Relaxed crystal structures

CrRuO4 (P21/m), relaxed in r2SCAN+U:
{"group": "P2_1/m", "cell": {"a": 9.699, "b": 2.943, "c": 4.636, "beta": 90.47}, "sites": [["Ru", "2e", 0.1417, 0.25, 1.0257], ["Cr", "2e", 0.6285, 0.25, 0.4786], ["O", "2e", 0.7766, 0.25, 0.1951], ["O", "2e", 0.284, 0.25, 0.3046], ["O", "2e", 0.9647, 0.25, 0.7865], ["O", "2e", 0.4628, 0.25, 0.7005]]}
